Relaxed surfaces of MgTi3O6 (R-3)

Miller indices refer to the conventional cell with roughly a = 5.2 Å, c = 14.0 Å. A slab's termination, or an adsorbate's site, needn't be the most stable one. Unless it was free, the lattice is the bulk crystal's, which may come from another functional.

A (2-1-16) slab with H added as an adsorbate (HMg10O60Ti30, net moment 3 μB), relaxed in r2SCAN+U with the first 34 atoms held:
101
Lattice="9.0499 0 0 -3.0166 13.9145 0 0 0 22.1397" pbc="T T F"
O -0.193 4.58 6.018
O 2.822 11.538 6.02
O 6.061 4.671 6.099
O 0.026 11.636 6.098
O 3.146 0.304 6.201
O 2.993 4.132 6.215
Ti 1.494 5.474 6.155
O 6.157 7.252 6.201
O 6.001 11.076 6.223
Ti 4.512 12.425 6.156
Ti 3.065 2.163 6.53
Mg 4.559 5.977 6.467
O 2.809 6.896 6.525
Ti 6.079 9.109 6.537
Mg -1.466 12.949 6.474
O 5.828 13.849 6.52
O 6.07 0.094 6.632
Ti 7.599 5.904 6.559
O 0.034 7.05 6.635
Ti 1.568 12.864 6.56
Ti 6.036 3.672 7.659
Ti 0.002 10.631 7.656
Ti 7.538 0.359 7.944
O 7.565 2.392 7.938
O 1.571 2.458 7.856
O 4.395 2.539 7.894
Ti 1.503 7.314 7.949
O 1.529 9.349 7.944
O 4.584 9.414 7.86
O -1.634 9.493 7.893
Mg -0.01 3.817 8.01
Mg 3.006 10.776 8.015
O 1.435 5.28 8.166
O 4.451 12.242 8.167
O 7.463 5.196 8.254
O 1.428 12.145 8.258
Ti 3.002 4.088 8.391
O 4.649 5.203 8.362
Ti 6.007 11.048 8.389
O -1.392 12.156 8.367
O 6.208 0.719 9.491
O -0.071 0.643 9.559
Ti 1.491 1.693 9.575
O 0.142 7.642 9.579
O 2.906 7.602 9.565
Ti 4.489 8.626 9.57
O 5.962 7.486 9.723
Ti -0.039 12.374 9.748
O 2.986 0.523 9.758
Mg 4.537 1.953 9.817
Ti 6.006 5.409 9.757
Mg -1.536 8.919 9.815
O 6.077 3.373 9.921
O 0.039 10.325 9.922
Ti 7.514 2.169 9.973
Ti 1.491 9.139 9.968
O 0.124 3.194 10.065
O 2.827 3.193 10.099
O 3.122 10.152 10.095
O 5.771 10.168 10.121
Ti 3.019 13.606 11.14
O 7.323 5.701 11.247
Ti -0.029 6.728 11.244
O 1.334 12.634 11.233
O 1.551 5.582 11.445
O 4.638 5.698 11.357
O -1.362 12.66 11.379
O 4.615 12.636 11.535
Mg 0.033 0.122 11.583
Mg 3 7.04 11.599
O 7.463 1.407 11.74
O 1.564 1.455 11.727
Ti 1.464 3.533 11.654
O 4.515 8.425 11.698
Ti 4.466 10.551 11.723
O 4.685 1.261 11.799
O -1.507 8.325 11.788
O 1.436 8.405 11.794
Ti 3.07 0.298 11.931
Ti 6.001 7.226 11.93
O 2.966 3.812 12.984
Ti 4.427 4.912 13.035
Mg 1.358 11.745 13.046
O 0.169 3.97 13.109
Mg 7.47 4.913 13.124
Ti -0.041 8.706 13.052
O 5.942 10.918 13.06
Ti -1.608 11.943 13.068
Ti 6.167 1.718 13.182
O 3.222 11.219 13.195
O -0.023 6.725 13.349
O 5.875 3.66 13.407
O -0.196 10.581 13.431
Ti 1.501 5.383 13.452
O 5.991 6.336 13.476
O 0.073 13.266 13.468
O 3.191 6.267 13.602
Ti 4.562 12.599 13.594
O -2.728 13.349 13.63
O 6.853 0.402 14.576
H 7.487 0.75 15.215

A (2-1-16) slab with H added as an adsorbate (HMg10O60Ti30, net moment 1 μB), relaxed in r2SCAN+U with the first 34 atoms held:
101
Lattice="9.0499 0 0 -3.0166 13.9145 0 0 0 22.1397" pbc="T T F"
O -0.193 4.58 6.018
O 2.822 11.538 6.02
O 6.061 4.671 6.099
O 0.026 11.636 6.098
O 3.146 0.304 6.201
O 2.993 4.132 6.215
Ti 1.494 5.474 6.155
O 6.157 7.252 6.201
O 6.001 11.076 6.223
Ti 4.512 12.425 6.156
Ti 3.065 2.163 6.53
Mg 4.559 5.977 6.467
O 2.809 6.896 6.525
Ti 6.079 9.109 6.537
Mg -1.466 12.949 6.474
O 5.828 13.849 6.52
O 6.07 0.094 6.632
Ti 7.599 5.904 6.559
O 0.034 7.05 6.635
Ti 1.568 12.864 6.56
Ti 6.036 3.672 7.659
Ti 0.002 10.631 7.656
Ti 7.538 0.359 7.944
O 7.565 2.392 7.938
O 1.571 2.458 7.856
O 4.395 2.539 7.894
Ti 1.503 7.314 7.949
O 1.529 9.349 7.944
O 4.584 9.414 7.86
O -1.634 9.493 7.893
Mg -0.01 3.817 8.01
Mg 3.006 10.776 8.015
O 1.435 5.28 8.166
O 4.451 12.242 8.167
O 7.462 5.188 8.256
O 1.428 12.15 8.255
Ti 3.001 4.085 8.393
O 4.653 5.195 8.367
Ti 6.009 11.04 8.401
O -1.393 12.165 8.364
O 6.204 0.695 9.474
O -0.068 0.635 9.557
Ti 1.502 1.679 9.581
O 0.137 7.642 9.562
O 2.905 7.607 9.564
Ti 4.492 8.644 9.581
O 5.958 7.483 9.729
Ti -0.05 12.377 9.748
O 2.991 0.526 9.751
Mg 4.544 1.939 9.817
Ti 6.009 5.401 9.767
Mg -1.534 8.923 9.81
Ti 7.535 2.152 9.94
O 6.083 3.357 9.932
O 0.037 10.329 9.919
Ti 1.494 9.146 9.963
O 0.127 3.178 10.083
O 2.83 3.186 10.106
O 3.107 10.163 10.073
O 5.79 10.156 10.102
Ti 3.054 13.532 11.093
Ti -0.028 6.74 11.225
O 1.331 12.635 11.22
O 7.32 5.708 11.252
O 1.546 5.577 11.449
O 4.628 5.711 11.369
O -1.334 12.676 11.395
O 4.627 12.601 11.466
Mg 0.039 0.09 11.62
Mg 2.989 7.052 11.583
O 7.425 1.334 11.738
O 1.571 1.448 11.736
Ti 1.477 3.524 11.667
O 4.509 8.425 11.696
Ti 4.429 10.556 11.744
O 4.712 1.251 11.819
O -1.496 8.33 11.778
O 1.412 8.382 11.782
Ti 6 7.259 11.916
Ti 3.068 0.264 11.958
O 2.996 3.843 12.995
Mg 1.339 11.684 13.019
Ti 6.152 1.905 13.065
O 0.173 3.963 13.119
Ti 4.418 4.994 13.058
Ti -0.043 8.695 13.07
O 5.94 10.899 13.072
O 3.148 11.076 13.057
Ti -1.619 11.936 13.107
Mg 7.518 5.019 13.162
O 5.919 3.737 13.43
Ti 1.497 5.378 13.442
O -0.051 6.693 13.36
O 5.981 6.388 13.48
O -0.2 10.545 13.466
O 0.135 13.249 13.477
O 3.176 6.308 13.602
Ti 4.594 12.511 13.649
O -2.649 13.334 13.686
O 6.628 0.42 14.354
H 7.026 0.704 15.184

A (2-1-16) slab with H added as an adsorbate (HMg10O60Ti30, net moment 1 μB), relaxed in r2SCAN+U with the first 34 atoms held:
101
Lattice="9.0499 0 0 -3.0166 13.9145 0 0 0 22.1397" pbc="T T F"
O -0.193 4.58 6.018
O 2.822 11.538 6.02
O 6.061 4.671 6.099
O 0.026 11.636 6.098
O 3.146 0.304 6.201
O 2.993 4.132 6.215
Ti 1.494 5.474 6.155
O 6.157 7.252 6.201
O 6.001 11.076 6.223
Ti 4.512 12.425 6.156
Ti 3.065 2.163 6.53
Mg 4.559 5.977 6.467
O 2.809 6.896 6.525
Ti 6.079 9.109 6.537
Mg -1.466 12.949 6.474
O 5.828 13.849 6.52
O 6.07 0.094 6.632
Ti 7.599 5.904 6.559
O 0.034 7.05 6.635
Ti 1.568 12.864 6.56
Ti 6.036 3.672 7.659
Ti 0.002 10.631 7.656
Ti 7.538 0.359 7.944
O 7.565 2.392 7.938
O 1.571 2.458 7.856
O 4.395 2.539 7.894
Ti 1.503 7.314 7.949
O 1.529 9.349 7.944
O 4.584 9.414 7.86
O -1.634 9.493 7.893
Mg -0.01 3.817 8.01
Mg 3.006 10.776 8.015
O 1.435 5.28 8.166
O 4.451 12.242 8.167
O 7.466 5.189 8.254
O 1.433 12.147 8.255
Ti 3.002 4.094 8.39
O 4.654 5.194 8.368
Ti 6.012 11.044 8.4
O -1.378 12.155 8.366
O -0.091 0.641 9.534
O 6.183 0.681 9.581
Ti 1.487 1.681 9.563
O 0.148 7.639 9.572
O 2.924 7.607 9.553
Ti 4.509 8.655 9.593
O 2.965 0.521 9.729
O 5.981 7.482 9.734
Mg 4.517 1.955 9.806
Ti 6.021 5.411 9.762
Mg -1.519 8.915 9.807
Ti -0.016 12.36 9.753
O 6.082 3.364 9.919
O 0.049 10.319 9.923
Ti 7.536 2.183 9.963
Ti 1.516 9.148 9.958
O 0.117 3.19 10.068
O 2.797 3.191 10.099
O 3.123 10.163 10.07
O 5.822 10.155 10.104
O 7.348 5.703 11.247
Ti -0.002 6.743 11.241
O -1.383 12.627 11.349
O 1.294 12.668 11.255
Ti 3.027 13.679 11.255
O 4.653 5.692 11.366
Mg -0.01 0.046 11.517
O 1.565 5.581 11.456
O 4.605 12.554 11.471
Mg 3.027 7.029 11.566
O 1.514 1.425 11.698
Ti 1.465 3.527 11.678
O 4.542 8.403 11.705
Ti 4.449 10.537 11.724
O 4.535 1.404 11.793
O 7.507 1.434 11.769
O -1.467 8.337 11.799
O 1.465 8.363 11.763
Ti 3.032 0.283 11.904
Ti 6.035 7.247 11.925
Ti 6.041 1.816 13.014
O 2.997 3.847 13.007
Ti 0.04 8.735 13.023
Ti -1.532 11.872 13.022
O 0.205 3.978 13.13
Ti 4.449 4.96 13.053
Mg 7.517 4.96 13.145
O 3.123 10.884 13.091
O 5.994 10.912 13.092
Mg 1.459 11.911 13.134
O 5.923 3.687 13.421
O 0.001 6.734 13.354
O -0.114 10.628 13.378
O 2.983 13.767 13.361
Ti 1.535 5.419 13.459
O 6.016 6.35 13.478
O -0.064 13.299 13.49
O 3.218 6.302 13.611
Ti 4.449 12.338 13.568
O -2.768 13.45 13.617
H 0.701 0.227 14.109

A (2-1-16) slab with H added as an adsorbate (HMg10O60Ti30, net moment 3 μB), relaxed in r2SCAN+U with the first 34 atoms held:
101
Lattice="9.0499 0 0 -3.0166 13.9145 0 0 0 22.1397" pbc="T T F"
O -0.193 4.58 6.018
O 2.822 11.538 6.02
O 6.061 4.671 6.099
O 0.026 11.636 6.098
O 3.146 0.304 6.201
O 2.993 4.132 6.215
Ti 1.494 5.474 6.155
O 6.157 7.252 6.201
O 6.001 11.076 6.223
Ti 4.512 12.425 6.156
Ti 3.065 2.163 6.53
Mg 4.559 5.977 6.467
O 2.809 6.896 6.525
Ti 6.079 9.109 6.537
Mg -1.466 12.949 6.474
O 5.828 13.849 6.52
O 6.07 0.094 6.632
Ti 7.599 5.904 6.559
O 0.034 7.05 6.635
Ti 1.568 12.864 6.56
Ti 6.036 3.672 7.659
Ti 0.002 10.631 7.656
Ti 7.538 0.359 7.944
O 7.565 2.392 7.938
O 1.571 2.458 7.856
O 4.395 2.539 7.894
Ti 1.503 7.314 7.949
O 1.529 9.349 7.944
O 4.584 9.414 7.86
O -1.634 9.493 7.893
Mg -0.01 3.817 8.01
Mg 3.006 10.776 8.015
O 1.435 5.28 8.166
O 4.451 12.242 8.167
O 7.463 5.199 8.258
O 1.426 12.145 8.255
Ti 3.005 4.089 8.373
O 4.655 5.204 8.367
Ti 6.027 11.059 8.388
O -1.373 12.145 8.371
O -0.097 0.643 9.55
O 6.201 0.702 9.573
Ti 1.479 1.656 9.558
O 0.133 7.623 9.565
O 2.905 7.588 9.56
Ti 4.488 8.661 9.582
O 2.95 0.526 9.743
Mg 4.517 1.955 9.814
Ti 6.014 5.406 9.762
O 5.963 7.477 9.753
Mg -1.537 8.923 9.808
Ti -0.009 12.367 9.812
O 6.094 3.379 9.909
O 0.034 10.302 9.926
Ti 7.544 2.199 9.972
O 0.129 3.21 10.041
Ti 1.492 9.137 9.955
O 2.844 3.205 10.078
O 3.113 10.142 10.08
O 5.807 10.147 10.099
Ti -0.048 6.751 11.23
O 1.34 12.62 11.243
O 7.324 5.687 11.288
Ti 2.996 13.73 11.256
O 4.623 5.68 11.373
O -1.452 12.63 11.373
O 1.477 5.507 11.496
O 4.571 12.539 11.459
Mg -0.012 0.093 11.583
Ti 1.556 3.507 11.592
Mg 2.987 7.014 11.551
O 1.452 1.548 11.68
O 4.502 8.399 11.711
Ti 4.484 10.516 11.702
O 4.594 1.441 11.778
O 7.509 1.482 11.78
O -1.487 8.299 11.795
O 1.404 8.31 11.781
Ti 5.988 7.257 11.912
Ti 3.007 0.236 11.951
Ti 6.001 1.836 13.01
O 5.965 10.806 13.041
O 2.935 3.904 13.096
Ti 4.442 4.972 13.071
Ti -0.014 8.727 13.057
O 3.184 10.951 13.13
Mg 1.422 11.827 13.116
Ti -1.61 11.947 13.066
Mg 7.454 5.056 13.216
O 0.087 3.906 13.305
O 5.904 3.735 13.45
O -0.044 6.631 13.416
O -0.159 10.547 13.403
O 3.039 13.77 13.353
Ti 1.552 5.491 13.516
O 5.95 6.393 13.496
Ti 4.514 12.388 13.461
O -0.051 13.156 13.52
O 3.193 6.358 13.595
O -2.848 13.294 13.599
H 0.117 3.062 13.764

A (2-1-16) slab with H added as an adsorbate (HMg10O60Ti30, net moment 1 μB), relaxed in r2SCAN+U with the first 34 atoms held:
101
Lattice="9.0499 0 0 -3.0166 13.9145 0 0 0 22.1397" pbc="T T F"
O -0.193 4.58 6.018
O 2.822 11.538 6.02
O 6.061 4.671 6.099
O 0.026 11.636 6.098
O 3.146 0.304 6.201
O 2.993 4.132 6.215
Ti 1.494 5.474 6.155
O 6.157 7.252 6.201
O 6.001 11.076 6.223
Ti 4.512 12.425 6.156
Ti 3.065 2.163 6.53
Mg 4.559 5.977 6.467
O 2.809 6.896 6.525
Ti 6.079 9.109 6.537
Mg -1.466 12.949 6.474
O 5.828 13.849 6.52
O 6.07 0.094 6.632
Ti 7.599 5.904 6.559
O 0.034 7.05 6.635
Ti 1.568 12.864 6.56
Ti 6.036 3.672 7.659
Ti 0.002 10.631 7.656
Ti 7.538 0.359 7.944
O 7.565 2.392 7.938
O 1.571 2.458 7.856
O 4.395 2.539 7.894
Ti 1.503 7.314 7.949
O 1.529 9.349 7.944
O 4.584 9.414 7.86
O -1.634 9.493 7.893
Mg -0.01 3.817 8.01
Mg 3.006 10.776 8.015
O 1.435 5.28 8.166
O 4.451 12.242 8.167
O 7.463 5.196 8.258
O 1.431 12.14 8.257
Ti 2.996 4.071 8.385
O 4.661 5.207 8.372
Ti 6.018 11.053 8.39
O -1.378 12.143 8.37
O 8.9 0.635 9.569
O 6.174 0.679 9.588
Ti 1.499 1.696 9.616
O 0.136 7.623 9.578
O 2.908 7.58 9.556
Ti 4.494 8.631 9.566
O 5.972 7.469 9.75
O 3.002 0.486 9.796
Mg 4.524 1.941 9.803
Ti 6.012 5.383 9.763
Mg -1.534 8.917 9.809
Ti -0.011 12.357 9.774
O 6.086 3.359 9.924
O 0.037 10.301 9.926
Ti 7.56 2.171 9.958
Ti 1.495 9.133 9.951
O 0.099 3.214 10.076
O 2.899 3.19 10.081
O 3.124 10.131 10.078
O 5.8 10.139 10.103
Ti 2.999 13.694 11.245
O 7.333 5.692 11.294
Ti -0.038 6.764 11.257
O 1.313 12.628 11.27
O 4.623 5.672 11.38
O -1.402 12.632 11.371
O 1.491 5.557 11.528
Mg 2.992 7.014 11.549
O 4.574 12.54 11.476
Mg -0.012 0.064 11.556
Ti 1.536 3.503 11.577
O 4.508 8.388 11.696
Ti 4.469 10.493 11.698
O 1.505 1.425 11.759
O 4.54 1.39 11.825
O 7.5 1.456 11.808
O -1.489 8.316 11.807
O 1.419 8.339 11.794
Ti 3.01 0.276 11.915
Ti 6.003 7.242 11.913
Ti 6.029 1.808 13.024
Ti -0.001 8.765 13.048
O 5.996 10.813 13.02
O 2.909 3.934 13.09
Ti 4.43 4.974 13.076
O 3.207 10.956 13.14
Ti -1.599 11.928 13.065
Mg 7.446 5.032 13.209
Mg 1.456 11.893 13.152
O 0.103 3.943 13.341
O 5.885 3.699 13.441
O -0.041 6.681 13.427
O -0.13 10.609 13.437
O 3.026 13.741 13.372
Ti 1.551 5.54 13.533
O 5.957 6.373 13.498
Ti 4.537 12.396 13.479
O -0.03 13.27 13.481
O 3.213 6.37 13.618
O -2.823 13.272 13.628
H 0.184 3.118 13.828

A (2-1-16) slab with H added as an adsorbate (HMg10O60Ti30, net moment 3 μB), relaxed in r2SCAN+U with the first 34 atoms held:
101
Lattice="9.0499 0 0 -3.0166 13.9145 0 0 0 22.1397" pbc="T T F"
O -0.193 4.58 6.018
O 2.822 11.538 6.02
O 6.061 4.671 6.099
O 0.026 11.636 6.098
O 3.146 0.304 6.201
O 2.993 4.132 6.215
Ti 1.494 5.474 6.155
O 6.157 7.252 6.201
O 6.001 11.076 6.223
Ti 4.512 12.425 6.156
Ti 3.065 2.163 6.53
Mg 4.559 5.977 6.467
O 2.809 6.896 6.525
Ti 6.079 9.109 6.537
Mg -1.466 12.949 6.474
O 5.828 13.849 6.52
O 6.07 0.094 6.632
Ti 7.599 5.904 6.559
O 0.034 7.05 6.635
Ti 1.568 12.864 6.56
Ti 6.036 3.672 7.659
Ti 0.002 10.631 7.656
Ti 7.538 0.359 7.944
O 7.565 2.392 7.938
O 1.571 2.458 7.856
O 4.395 2.539 7.894
Ti 1.503 7.314 7.949
O 1.529 9.349 7.944
O 4.584 9.414 7.86
O -1.634 9.493 7.893
Mg -0.01 3.817 8.01
Mg 3.006 10.776 8.015
O 1.435 5.28 8.166
O 4.451 12.242 8.167
O 7.467 5.193 8.25
O 1.398 12.132 8.263
Ti 3 4.075 8.402
O 4.648 5.187 8.364
Ti 6 11.038 8.4
O -1.348 12.12 8.36
O -0.093 0.607 9.511
O 6.199 0.66 9.534
O 2.983 0.471 9.639
Ti 1.481 1.637 9.559
O 0.143 7.632 9.559
O 2.902 7.592 9.55
Ti 4.517 8.652 9.618
O 5.993 7.457 9.738
Mg 4.535 1.936 9.789
Ti 6.02 5.398 9.759
Mg -1.515 8.892 9.817
Ti -0.036 12.324 9.819
O 6.094 3.35 9.913
O 0.041 10.34 9.924
Ti 7.547 2.171 9.965
O 0.111 3.182 10.048
Ti 1.531 9.103 9.978
O 2.81 3.151 10.089
O 5.858 10.136 10.096
O 3.12 10.154 10.073
O 7.348 5.662 11.242
Ti 0.003 6.697 11.227
Ti 3.032 13.67 11.209
O -1.306 12.596 11.3
O 1.338 12.583 11.253
O 1.571 5.532 11.442
O 4.655 5.651 11.356
O 4.58 12.443 11.423
Mg -2.998 13.887 11.547
O 1.466 1.406 11.627
Mg 3.025 6.975 11.563
O 4.643 1.329 11.723
O 7.51 1.367 11.729
Ti 1.46 3.475 11.657
O 4.532 8.354 11.717
Ti 4.492 10.435 11.686
Ti 3.025 0.248 11.783
O -1.455 8.286 11.797
O 1.46 8.319 11.762
Ti 6.046 7.197 11.927
Ti 6.063 1.755 13.01
O 3.003 3.781 12.983
Ti 4.451 4.899 13.039
O 5.874 10.645 13.042
O 0.2 3.921 13.11
Mg 7.522 4.909 13.139
Ti 0.036 8.66 13.059
O 3.194 10.893 13.097
Ti -1.618 11.712 13.074
Mg 1.476 11.795 13.104
O 0.004 6.659 13.349
O 5.932 3.63 13.409
Ti 1.536 5.343 13.445
O -0.066 10.514 13.416
O 3.046 13.701 13.353
O 6.023 6.294 13.473
Ti 4.528 12.323 13.451
O -2.845 13.176 13.518
O 3.223 6.233 13.603
O 0.068 13.215 13.619
H -0.083 13.688 14.438

A (2-1-16) slab with H added as an adsorbate (HMg10O60Ti30, net moment 1 μB), relaxed in r2SCAN+U with the first 34 atoms held:
101
Lattice="9.0499 0 0 -3.0166 13.9145 0 0 0 22.1397" pbc="T T F"
O -0.193 4.58 6.018
O 2.822 11.538 6.02
O 6.061 4.671 6.099
O 0.026 11.636 6.098
O 3.146 0.304 6.201
O 2.993 4.132 6.215
Ti 1.494 5.474 6.155
O 6.157 7.252 6.201
O 6.001 11.076 6.223
Ti 4.512 12.425 6.156
Ti 3.065 2.163 6.53
Mg 4.559 5.977 6.467
O 2.809 6.896 6.525
Ti 6.079 9.109 6.537
Mg -1.466 12.949 6.474
O 5.828 13.849 6.52
O 6.07 0.094 6.632
Ti 7.599 5.904 6.559
O 0.034 7.05 6.635
Ti 1.568 12.864 6.56
Ti 6.036 3.672 7.659
Ti 0.002 10.631 7.656
Ti 7.538 0.359 7.944
O 7.565 2.392 7.938
O 1.571 2.458 7.856
O 4.395 2.539 7.894
Ti 1.503 7.314 7.949
O 1.529 9.349 7.944
O 4.584 9.414 7.86
O -1.634 9.493 7.893
Mg -0.01 3.817 8.01
Mg 3.006 10.776 8.015
O 1.435 5.28 8.166
O 4.451 12.242 8.167
O 7.405 5.112 8.229
O 4.745 5.124 8.339
O 1.427 12.166 8.252
Ti 3.013 4.119 8.408
Ti 6.017 11.034 8.373
O -1.385 12.163 8.358
O -0.107 0.65 9.547
O 5.965 7.467 9.488
O 0.151 7.591 9.549
O 6.186 0.713 9.579
Ti 1.485 1.67 9.572
O 2.91 7.645 9.561
Ti 4.563 8.587 9.586
O 2.962 0.523 9.719
Ti -0.027 12.36 9.749
Mg 4.507 1.978 9.837
Mg -1.546 8.859 9.805
O 6.085 3.386 9.873
Ti 6.047 5.504 9.896
O 0.026 10.317 9.906
Ti 7.548 2.212 9.997
Ti 1.507 9.18 10.024
O 0.128 3.184 10.056
O 2.801 3.194 10.079
O 5.814 10.149 10.07
O 3.046 10.242 10.08
O 7.606 5.573 11.09
O 4.541 5.555 11.224
Ti -0.019 6.732 11.193
O 1.293 12.669 11.25
Ti 2.997 13.729 11.25
O -1.413 12.61 11.347
O 1.521 5.653 11.406
O 4.579 12.562 11.467
Mg -0.001 0.052 11.566
Mg 3.053 7.094 11.555
Ti 4.442 10.53 11.59
O 1.515 1.423 11.696
Ti 1.475 3.541 11.71
O -1.355 8.261 11.721
O 1.358 8.374 11.741
O 4.516 8.507 11.668
O 4.539 1.391 11.805
O 7.512 1.46 11.763
Ti 3.018 0.255 11.933
Ti 4.501 5.07 12.939
Ti 6.084 8.177 12.935
O 6.042 10.512 12.898
Ti 6.041 1.881 13.011
O 3.003 3.922 13.017
Ti -1.615 11.793 12.992
O 0.224 4.001 13.096
Mg 7.533 5.093 13.094
O 3.181 10.975 13.144
Mg 1.416 11.844 13.103
Ti -0.155 8.697 13.207
O 5.97 3.742 13.298
O -0.008 6.689 13.317
O 3.051 13.796 13.346
Ti 1.577 5.441 13.431
O 5.988 6.399 13.434
O -0.126 10.616 13.385
O 3.224 6.407 13.496
Ti 4.446 12.366 13.48
O -0.054 13.251 13.459
O -2.828 13.058 13.631
H -1.683 8.587 14.295

A (2-1-16) slab with H added as an adsorbate (HMg10O60Ti30, net moment 1 μB), relaxed in r2SCAN+U with the first 34 atoms held:
101
Lattice="9.0499 0 0 -3.0166 13.9145 0 0 0 22.1397" pbc="T T F"
O -0.193 4.58 6.018
O 2.822 11.538 6.02
O 6.061 4.671 6.099
O 0.026 11.636 6.098
O 3.146 0.304 6.201
O 2.993 4.132 6.215
Ti 1.494 5.474 6.155
O 6.157 7.252 6.201
O 6.001 11.076 6.223
Ti 4.512 12.425 6.156
Ti 3.065 2.163 6.53
Mg 4.559 5.977 6.467
O 2.809 6.896 6.525
Ti 6.079 9.109 6.537
Mg -1.466 12.949 6.474
O 5.828 13.849 6.52
O 6.07 0.094 6.632
Ti 7.599 5.904 6.559
O 0.034 7.05 6.635
Ti 1.568 12.864 6.56
Ti 6.036 3.672 7.659
Ti 0.002 10.631 7.656
Ti 7.538 0.359 7.944
O 7.565 2.392 7.938
O 1.571 2.458 7.856
O 4.395 2.539 7.894
Ti 1.503 7.314 7.949
O 1.529 9.349 7.944
O 4.584 9.414 7.86
O -1.634 9.493 7.893
Mg -0.01 3.817 8.01
Mg 3.006 10.776 8.015
O 1.435 5.28 8.166
O 4.451 12.242 8.167
O 7.463 5.194 8.254
O 1.432 12.145 8.257
Ti 3.001 4.088 8.387
O 4.648 5.198 8.364
Ti 6.022 11.053 8.388
O -1.37 12.143 8.369
O -0.102 0.634 9.528
O 6.187 0.687 9.555
Ti 1.485 1.668 9.565
O 0.151 7.637 9.571
O 2.933 7.608 9.556
Ti 4.507 8.65 9.579
O 2.96 0.54 9.721
O 5.973 7.485 9.732
Mg 4.503 1.963 9.817
Ti 6.012 5.413 9.757
Mg -1.519 8.917 9.812
Ti -0.009 12.381 9.783
O 6.078 3.372 9.907
O 0.048 10.315 9.914
Ti 7.529 2.195 9.96
Ti 1.502 9.145 9.964
O 0.095 3.206 10.058
O 2.786 3.199 10.098
O 3.135 10.154 10.095
O 5.822 10.161 10.113
O 7.336 5.691 11.246
Ti -0.006 6.716 11.23
Ti 2.97 13.74 11.237
O 1.271 12.671 11.3
O 4.652 5.697 11.369
O -1.439 12.6 11.379
Mg 9.009 0.048 11.495
O 1.571 5.58 11.452
O 4.557 12.516 11.475
Mg 3.028 7.029 11.578
O 1.446 1.456 11.67
Ti 1.45 3.527 11.655
O 4.545 8.415 11.729
Ti 4.487 10.496 11.699
O 4.616 1.408 11.773
O 7.473 1.415 11.759
O -1.473 8.322 11.792
O 1.474 8.36 11.766
Ti 2.963 0.288 11.949
Ti 6.036 7.228 11.933
Ti 6.017 1.809 13.036
O 2.994 3.832 12.998
Ti 0.036 8.699 13.018
O 0.2 3.97 13.136
Ti 4.44 4.943 13.054
Ti -1.471 11.902 13.051
Mg 7.516 4.953 13.153
O 3.137 10.92 13.184
O 5.95 10.939 13.167
Mg 1.444 11.929 13.185
O -0.009 6.709 13.341
O -0.126 10.576 13.338
O 5.926 3.684 13.436
Ti 4.446 12.261 13.433
O 3.015 13.701 13.353
Ti 1.532 5.391 13.456
O 6.019 6.346 13.485
O 3.218 6.286 13.616
O -0.118 13.16 13.624
O -2.851 13.422 13.624
H 0.516 0.262 14.104

A (2-1-16) slab with H added as an adsorbate (HMg10O60Ti30, net moment 3 μB), relaxed in r2SCAN+U with the first 34 atoms held:
101
Lattice="9.0499 0 0 -3.0166 13.9145 0 0 0 22.1397" pbc="T T F"
O -0.193 4.58 6.018
O 2.822 11.538 6.02
O 6.061 4.671 6.099
O 0.026 11.636 6.098
O 3.146 0.304 6.201
O 2.993 4.132 6.215
Ti 1.494 5.474 6.155
O 6.157 7.252 6.201
O 6.001 11.076 6.223
Ti 4.512 12.425 6.156
Ti 3.065 2.163 6.53
Mg 4.559 5.977 6.467
O 2.809 6.896 6.525
Ti 6.079 9.109 6.537
Mg -1.466 12.949 6.474
O 5.828 13.849 6.52
O 6.07 0.094 6.632
Ti 7.599 5.904 6.559
O 0.034 7.05 6.635
Ti 1.568 12.864 6.56
Ti 6.036 3.672 7.659
Ti 0.002 10.631 7.656
Ti 7.538 0.359 7.944
O 7.565 2.392 7.938
O 1.571 2.458 7.856
O 4.395 2.539 7.894
Ti 1.503 7.314 7.949
O 1.529 9.349 7.944
O 4.584 9.414 7.86
O -1.634 9.493 7.893
Mg -0.01 3.817 8.01
Mg 3.006 10.776 8.015
O 1.435 5.28 8.166
O 4.451 12.242 8.167
O 7.467 5.183 8.255
O 1.428 12.155 8.259
Ti 3.003 4.101 8.384
O 4.654 5.188 8.369
Ti 6.004 11.022 8.391
O -1.377 12.16 8.371
O -0.098 0.634 9.54
O 6.171 0.677 9.578
Ti 1.48 1.698 9.569
O 0.137 7.629 9.584
O 2.879 7.595 9.57
Ti 4.503 8.663 9.631
O 2.954 0.517 9.762
Mg 4.507 1.967 9.804
Ti 6.027 5.409 9.767
O 6.019 7.454 9.782
Mg -1.512 8.899 9.807
Ti -0.027 12.342 9.757
O 6.077 3.353 9.922
O 0.047 10.316 9.927
Ti 7.532 2.183 9.958
Ti 1.523 9.135 9.959
O 0.116 3.188 10.075
O 2.797 3.186 10.102
O 3.101 10.173 10.068
O 5.883 10.156 10.109
Ti -0.011 6.736 11.247
Ti 2.988 13.712 11.249
O 7.362 5.668 11.258
O 1.277 12.664 11.292
O 4.641 5.669 11.363
O -1.413 12.615 11.374
Mg 9.019 0.032 11.499
O 1.553 5.559 11.459
O 4.549 12.545 11.547
Mg 3.015 7.012 11.56
Ti 4.521 10.454 11.638
O 1.493 1.414 11.727
Ti 1.475 3.524 11.684
O 4.544 8.374 11.748
O 4.533 1.396 11.797
O 7.494 1.418 11.77
O -1.469 8.337 11.83
O 1.465 8.365 11.787
Ti 3.017 0.295 11.893
Ti 6.043 7.227 11.912
Ti 6.046 1.82 13.025
O 2.995 3.822 13.004
Ti 0.043 8.724 13.034
Ti 4.446 4.961 13.054
Ti -1.502 11.888 13.053
O 0.198 3.959 13.155
Mg 7.509 4.937 13.152
O 5.985 10.981 13.206
Mg 1.454 11.97 13.194
O 3.166 11.012 13.302
O 5.917 3.666 13.44
O 0.008 6.73 13.36
O -0.112 10.643 13.391
O 2.975 13.767 13.37
Ti 1.523 5.392 13.462
O 6.01 6.307 13.473
Ti 4.43 12.315 13.528
O -0.105 13.314 13.506
O 3.208 6.283 13.612
O -2.821 13.436 13.668
H 0.601 0.311 14.04
